Relaxed structures from a DFT study of Ta(NH3)F3 adsorbed on N-terminated ε-TaN(10-11)

They can include metastable forms and reference structures, such as a clean host or a free molecule. Learned potentials proposed many of the starting structures, and made any amorphous part.

A slab (F3H3N49Ta49), relaxed in rev-vdW-DF2 with the first 56 atoms held:
104
Lattice="10.7408 0 0 0 10.4199 0 0 0 25" pbc="T T F"
N 3.712 1.023 6
N 9.083 3.628 6
N 3.712 6.233 6
N 9.083 8.838 6
Ta 5.541 0 6.553
Ta 0.17 2.605 6.553
Ta 5.541 5.21 6.553
Ta 0.17 7.815 6.553
Ta 2.224 0 6.961
N 7.594 0.559 6.961
Ta 7.594 2.605 6.961
N 2.224 3.164 6.961
Ta 2.224 5.21 6.961
N 7.594 5.769 6.961
Ta 7.594 7.815 6.961
N 2.224 8.374 6.961
Ta 9.648 0 7.369
Ta 4.277 2.605 7.369
Ta 9.648 5.21 7.369
Ta 4.277 7.815 7.369
N 0.735 1.023 7.922
N 6.106 3.628 7.922
N 0.735 6.233 7.922
N 6.106 8.838 7.922
N 5.292 1.023 8.447
N 10.662 3.628 8.447
N 5.292 6.233 8.447
N 10.662 8.838 8.447
Ta 7.12 0 9
Ta 1.75 2.605 9
Ta 7.12 5.21 9
Ta 1.75 7.815 9
Ta 3.803 0 9.408
N 9.174 0.559 9.408
Ta 9.174 2.605 9.408
N 3.803 3.164 9.408
Ta 3.803 5.21 9.408
N 9.174 5.769 9.408
Ta 9.174 7.815 9.408
N 3.803 8.374 9.408
Ta 0.486 0 9.816
Ta 5.857 2.605 9.816
Ta 0.486 5.21 9.816
Ta 5.857 7.815 9.816
N 2.315 1.023 10.369
N 7.685 3.628 10.369
N 2.315 6.233 10.369
N 7.685 8.838 10.369
N 6.872 1.023 10.894
N 1.501 3.628 10.894
N 6.872 6.233 10.894
N 1.501 8.838 10.894
Ta 8.7 0 11.447
Ta 3.33 2.605 11.447
Ta 8.7 5.21 11.447
Ta 3.33 7.815 11.447
Ta 0.025 2.581 11.85
N 0.011 5.756 11.843
Ta 0.019 7.798 11.845
N 5.396 8.383 11.839
N 0.005 0.544 11.86
N 5.388 3.171 11.857
Ta 5.393 5.214 11.861
Ta 5.396 10.415 11.861
Ta 2.059 0.008 12.263
Ta 7.441 2.6 12.272
Ta 2.063 5.2 12.261
Ta 7.446 7.804 12.285
N 3.901 1.031 12.799
N 9.282 3.613 12.79
N 3.886 6.242 12.785
N 9.274 8.822 12.804
N 3.058 3.618 13.345
N 8.438 6.19 13.347
N 3.036 8.84 13.32
N 8.378 0.977 13.363
Ta 4.987 2.646 13.936
Ta 10.366 5.203 13.911
Ta 4.905 7.876 13.876
Ta 10.349 10.411 13.94
N 1.625 0.597 14.315
Ta 1.5 2.606 14.266
N 7.027 3.226 14.324
Ta 6.88 5.234 14.299
N 1.638 5.765 14.332
Ta 1.51 7.79 14.256
N 6.981 8.357 14.332
Ta 6.869 0.005 14.389
Ta 3.714 0.055 14.588
Ta 9.1 2.63 14.598
Ta 3.724 5.289 14.579
Ta 9.118 7.761 14.668
N 0.061 8.781 15.127
N 5.332 1.044 15.16
N 0.006 3.574 15.158
N 5.353 6.298 15.316
Ta 6.495 7.624 16.325
F 8.575 7.897 16.629
F 6.726 9.642 16.588
H 3.742 7.895 16.879
N 4.56 7.963 17.506
F 6.747 6.573 17.913
H 4.544 8.899 17.925
H 4.489 7.269 18.261

A slab (F3H3N49Ta49), relaxed in rev-vdW-DF2 with the first 56 atoms held:
104
Lattice="10.7408 0 0 0 10.4199 0 0 0 25" pbc="T T F"
N 3.712 1.023 6
N 9.083 3.628 6
N 3.712 6.233 6
N 9.083 8.838 6
Ta 5.541 0 6.553
Ta 0.17 2.605 6.553
Ta 5.541 5.21 6.553
Ta 0.17 7.815 6.553
Ta 2.224 0 6.961
N 7.594 0.559 6.961
Ta 7.594 2.605 6.961
N 2.224 3.164 6.961
Ta 2.224 5.21 6.961
N 7.594 5.769 6.961
Ta 7.594 7.815 6.961
N 2.224 8.374 6.961
Ta 9.648 0 7.369
Ta 4.277 2.605 7.369
Ta 9.648 5.21 7.369
Ta 4.277 7.815 7.369
N 0.735 1.023 7.922
N 6.106 3.628 7.922
N 0.735 6.233 7.922
N 6.106 8.838 7.922
N 5.292 1.023 8.447
N 10.662 3.628 8.447
N 5.292 6.233 8.447
N 10.662 8.838 8.447
Ta 7.12 0 9
Ta 1.75 2.605 9
Ta 7.12 5.21 9
Ta 1.75 7.815 9
Ta 3.803 0 9.408
N 9.174 0.559 9.408
Ta 9.174 2.605 9.408
N 3.803 3.164 9.408
Ta 3.803 5.21 9.408
N 9.174 5.769 9.408
Ta 9.174 7.815 9.408
N 3.803 8.374 9.408
Ta 0.486 0 9.816
Ta 5.857 2.605 9.816
Ta 0.486 5.21 9.816
Ta 5.857 7.815 9.816
N 2.315 1.023 10.369
N 7.685 3.628 10.369
N 2.315 6.233 10.369
N 7.685 8.838 10.369
N 6.872 1.023 10.894
N 1.501 3.628 10.894
N 6.872 6.233 10.894
N 1.501 8.838 10.894
Ta 8.7 0 11.447
Ta 3.33 2.605 11.447
Ta 8.7 5.21 11.447
Ta 3.33 7.815 11.447
N 5.381 3.15 11.845
Ta 5.39 5.192 11.849
N 0.025 5.781 11.839
Ta 5.396 10.394 11.85
N 0.015 0.565 11.855
Ta 0.02 2.609 11.859
Ta 0.022 7.811 11.858
N 5.377 8.357 11.862
Ta 7.433 2.595 12.262
Ta 2.078 5.201 12.279
Ta 7.431 7.821 12.266
Ta 2.07 10.412 12.271
N 3.913 1.007 12.787
N 9.255 3.635 12.784
N 3.904 6.217 12.808
N 9.269 8.842 12.805
N 8.426 1.016 13.345
N 3.069 3.588 13.335
N 8.407 6.229 13.336
N 3.011 8.791 13.361
Ta 10.351 0.043 13.933
Ta 4.988 2.598 13.916
Ta 10.282 5.262 13.878
Ta 4.984 7.801 13.94
Ta 6.871 0 14.268
N 1.658 0.612 14.326
Ta 1.518 2.619 14.275
N 7.005 3.159 14.335
Ta 6.865 5.182 14.251
N 1.623 5.751 14.32
N 6.998 8.409 14.318
Ta 1.499 7.829 14.393
Ta 3.732 0.026 14.593
Ta 9.09 2.684 14.586
Ta 9.085 7.873 14.601
Ta 3.732 5.147 14.674
N 5.419 6.17 15.133
N 5.378 0.966 15.164
N 10.697 8.871 15.155
N 10.729 3.687 15.309
Ta 1.09 5.048 16.281
F 1.435 7.127 16.445
F 3.17 5.312 16.671
H 1.073 2.434 17.462
H 2.63 3.008 17.532
N 1.644 3.268 17.636
F 0.101 5.324 17.918
H 1.47 3.564 18.605

A slab (F3H3N49Ta49), relaxed in rev-vdW-DF2 with the first 56 atoms held:
104
Lattice="10.7408 0 0 0 10.4199 0 0 0 25" pbc="T T F"
N 3.712 1.023 6
N 9.083 3.628 6
N 3.712 6.233 6
N 9.083 8.838 6
Ta 5.541 0 6.553
Ta 0.17 2.605 6.553
Ta 5.541 5.21 6.553
Ta 0.17 7.815 6.553
Ta 2.224 0 6.961
N 7.594 0.559 6.961
Ta 7.594 2.605 6.961
N 2.224 3.164 6.961
Ta 2.224 5.21 6.961
N 7.594 5.769 6.961
Ta 7.594 7.815 6.961
N 2.224 8.374 6.961
Ta 9.648 0 7.369
Ta 4.277 2.605 7.369
Ta 9.648 5.21 7.369
Ta 4.277 7.815 7.369
N 0.735 1.023 7.922
N 6.106 3.628 7.922
N 0.735 6.233 7.922
N 6.106 8.838 7.922
N 5.292 1.023 8.447
N 10.662 3.628 8.447
N 5.292 6.233 8.447
N 10.662 8.838 8.447
Ta 7.12 0 9
Ta 1.75 2.605 9
Ta 7.12 5.21 9
Ta 1.75 7.815 9
Ta 3.803 0 9.408
N 9.174 0.559 9.408
Ta 9.174 2.605 9.408
N 3.803 3.164 9.408
Ta 3.803 5.21 9.408
N 9.174 5.769 9.408
Ta 9.174 7.815 9.408
N 3.803 8.374 9.408
Ta 0.486 0 9.816
Ta 5.857 2.605 9.816
Ta 0.486 5.21 9.816
Ta 5.857 7.815 9.816
N 2.315 1.023 10.369
N 7.685 3.628 10.369
N 2.315 6.233 10.369
N 7.685 8.838 10.369
N 6.872 1.023 10.894
N 1.501 3.628 10.894
N 6.872 6.233 10.894
N 1.501 8.838 10.894
Ta 8.7 0 11.447
Ta 3.33 2.605 11.447
Ta 8.7 5.21 11.447
Ta 3.33 7.815 11.447
Ta 5.39 5.204 11.846
N 0.018 5.781 11.813
N 0.012 0.55 11.87
Ta 0.022 2.593 11.862
N 5.381 3.166 11.861
Ta 0.014 7.813 11.857
N 5.388 8.369 11.857
Ta 5.392 10.411 11.851
Ta 2.068 0.006 12.265
Ta 7.439 2.605 12.27
Ta 2.071 5.198 12.262
Ta 7.451 7.822 12.279
N 3.903 1.024 12.79
N 9.27 3.619 12.807
N 3.909 6.232 12.792
N 9.263 8.828 12.834
N 3.027 3.586 13.348
N 8.404 6.21 13.308
N 3.052 8.827 13.33
N 8.427 0.997 13.362
Ta 10.335 5.212 13.846
Ta 4.967 2.633 13.928
Ta 4.997 7.827 13.939
Ta 10.363 10.407 13.947
Ta 1.51 7.802 14.239
Ta 6.849 0.003 14.268
N 1.628 0.629 14.318
Ta 1.446 2.644 14.308
N 6.988 3.179 14.298
N 1.628 5.787 14.31
N 7.011 8.417 14.327
Ta 6.954 5.203 14.412
Ta 3.719 0.041 14.592
Ta 3.747 5.245 14.598
Ta 9.043 2.615 14.658
Ta 9.069 7.707 14.705
N 0.034 8.741 15.14
N 5.356 0.982 15.159
N 5.338 6.217 15.16
N 10.717 3.71 15.296
Ta 9.259 5.058 16.366
H 1.206 5.47 16.536
F 7.254 4.999 16.615
F 8.723 3.03 16.682
F 9.004 7.107 16.773
N 0.495 5.7 17.252
H 0.53 6.714 17.423
H 0.758 5.219 18.118

A slab (F3H3N49Ta49), relaxed in rev-vdW-DF2 with the first 56 atoms held:
104
Lattice="10.7408 0 0 0 10.4199 0 0 0 25" pbc="T T F"
N 3.712 1.023 6
N 9.083 3.628 6
N 3.712 6.233 6
N 9.083 8.838 6
Ta 5.541 0 6.553
Ta 0.17 2.605 6.553
Ta 5.541 5.21 6.553
Ta 0.17 7.815 6.553
Ta 2.224 0 6.961
N 7.594 0.559 6.961
Ta 7.594 2.605 6.961
N 2.224 3.164 6.961
Ta 2.224 5.21 6.961
N 7.594 5.769 6.961
Ta 7.594 7.815 6.961
N 2.224 8.374 6.961
Ta 9.648 0 7.369
Ta 4.277 2.605 7.369
Ta 9.648 5.21 7.369
Ta 4.277 7.815 7.369
N 0.735 1.023 7.922
N 6.106 3.628 7.922
N 0.735 6.233 7.922
N 6.106 8.838 7.922
N 5.292 1.023 8.447
N 10.662 3.628 8.447
N 5.292 6.233 8.447
N 10.662 8.838 8.447
Ta 7.12 0 9
Ta 1.75 2.605 9
Ta 7.12 5.21 9
Ta 1.75 7.815 9
Ta 3.803 0 9.408
N 9.174 0.559 9.408
Ta 9.174 2.605 9.408
N 3.803 3.164 9.408
Ta 3.803 5.21 9.408
N 9.174 5.769 9.408
Ta 9.174 7.815 9.408
N 3.803 8.374 9.408
Ta 0.486 0 9.816
Ta 5.857 2.605 9.816
Ta 0.486 5.21 9.816
Ta 5.857 7.815 9.816
N 2.315 1.023 10.369
N 7.685 3.628 10.369
N 2.315 6.233 10.369
N 7.685 8.838 10.369
N 6.872 1.023 10.894
N 1.501 3.628 10.894
N 6.872 6.233 10.894
N 1.501 8.838 10.894
Ta 8.7 0 11.447
Ta 3.33 2.605 11.447
Ta 8.7 5.21 11.447
Ta 3.33 7.815 11.447
Ta 0.03 2.58 11.849
N 0.009 5.758 11.846
N 0.016 0.54 11.861
N 5.384 3.163 11.856
Ta 5.393 5.202 11.857
Ta 0.01 7.803 11.858
N 5.376 8.363 11.861
Ta 5.397 10.403 11.862
Ta 2.07 0.006 12.264
Ta 7.445 2.607 12.261
Ta 2.059 5.204 12.256
Ta 7.425 7.813 12.297
N 3.904 1.029 12.793
N 9.289 3.616 12.782
N 3.892 6.232 12.785
N 9.251 8.826 12.828
N 8.43 1.016 13.316
N 3.053 3.622 13.322
N 8.43 6.207 13.332
N 3.033 8.821 13.399
Ta 4.96 2.637 13.937
Ta 10.346 5.201 13.925
Ta 4.898 7.799 13.896
Ta 10.364 10.411 13.933
Ta 1.468 7.761 14.237
Ta 6.883 0.08 14.256
N 1.629 0.596 14.318
Ta 1.52 2.615 14.271
N 7.027 3.183 14.325
Ta 6.913 5.188 14.277
N 1.626 5.745 14.33
N 6.936 8.446 14.474
Ta 3.677 0.114 14.618
Ta 9.108 2.637 14.592
Ta 3.713 5.229 14.583
Ta 9.105 7.758 14.684
N 0.055 8.782 15.135
N 5.403 1.011 15.152
N 0.016 3.566 15.172
N 5.332 6.21 15.372
F 4.396 8.879 15.782
Ta 6.56 7.448 16.259
F 8.543 8.024 16.694
H 8.227 5.523 17.439
H 6.708 4.867 17.501
N 7.24 5.738 17.615
F 6.06 8.058 18.026
H 7.131 6.056 18.588

A slab (F3H3N49Ta49), relaxed in rev-vdW-DF2 with the first 56 atoms held:
104
Lattice="10.7408 0 0 0 10.4199 0 0 0 25" pbc="T T F"
N 3.712 1.023 6
N 9.083 3.628 6
N 3.712 6.233 6
N 9.083 8.838 6
Ta 5.541 0 6.553
Ta 0.17 2.605 6.553
Ta 5.541 5.21 6.553
Ta 0.17 7.815 6.553
Ta 2.224 0 6.961
N 7.594 0.559 6.961
Ta 7.594 2.605 6.961
N 2.224 3.164 6.961
Ta 2.224 5.21 6.961
N 7.594 5.769 6.961
Ta 7.594 7.815 6.961
N 2.224 8.374 6.961
Ta 9.648 0 7.369
Ta 4.277 2.605 7.369
Ta 9.648 5.21 7.369
Ta 4.277 7.815 7.369
N 0.735 1.023 7.922
N 6.106 3.628 7.922
N 0.735 6.233 7.922
N 6.106 8.838 7.922
N 5.292 1.023 8.447
N 10.662 3.628 8.447
N 5.292 6.233 8.447
N 10.662 8.838 8.447
Ta 7.12 0 9
Ta 1.75 2.605 9
Ta 7.12 5.21 9
Ta 1.75 7.815 9
Ta 3.803 0 9.408
N 9.174 0.559 9.408
Ta 9.174 2.605 9.408
N 3.803 3.164 9.408
Ta 3.803 5.21 9.408
N 9.174 5.769 9.408
Ta 9.174 7.815 9.408
N 3.803 8.374 9.408
Ta 0.486 0 9.816
Ta 5.857 2.605 9.816
Ta 0.486 5.21 9.816
Ta 5.857 7.815 9.816
N 2.315 1.023 10.369
N 7.685 3.628 10.369
N 2.315 6.233 10.369
N 7.685 8.838 10.369
N 6.872 1.023 10.894
N 1.501 3.628 10.894
N 6.872 6.233 10.894
N 1.501 8.838 10.894
Ta 8.7 0 11.447
Ta 3.33 2.605 11.447
Ta 8.7 5.21 11.447
Ta 3.33 7.815 11.447
Ta 0.012 2.596 11.842
N 5.388 3.175 11.814
N 0.006 0.557 11.855
Ta 5.386 5.208 11.855
N 0.017 5.761 11.862
Ta 0.021 7.801 11.852
N 5.384 8.371 11.868
Ta 5.389 10.415 11.865
Ta 7.441 2.594 12.264
Ta 2.083 5.224 12.275
Ta 7.438 7.82 12.267
Ta 2.065 10.412 12.259
N 3.896 1.019 12.808
N 9.284 3.625 12.799
N 3.897 6.232 12.825
N 9.271 8.834 12.791
N 3.048 3.618 13.312
N 8.416 6.217 13.337
N 8.385 0.977 13.358
N 3.053 8.816 13.36
Ta 10.323 0.019 13.922
Ta 4.963 2.624 13.861
Ta 10.365 5.216 13.948
Ta 4.993 7.81 13.942
Ta 6.796 0.045 14.317
N 1.591 0.569 14.275
Ta 1.56 2.578 14.303
N 7.005 3.174 14.297
Ta 6.885 5.186 14.254
N 1.64 5.807 14.319
Ta 1.482 7.814 14.268
N 6.999 8.454 14.316
Ta 3.648 0.025 14.641
Ta 9.113 2.636 14.608
Ta 9.088 7.848 14.594
Ta 3.719 5.13 14.704
N 5.405 6.156 15.127
N 0.031 3.565 15.175
N 10.73 8.795 15.157
N 5.32 1.122 15.33
Ta 3.967 2.401 16.447
F 3.195 0.512 16.687
F 3.493 4.585 16.673
H 1.461 3.269 17.393
F 5.388 3.051 17.545
N 2.176 2.712 17.882
H 1.739 1.834 18.177
H 2.459 3.236 18.718
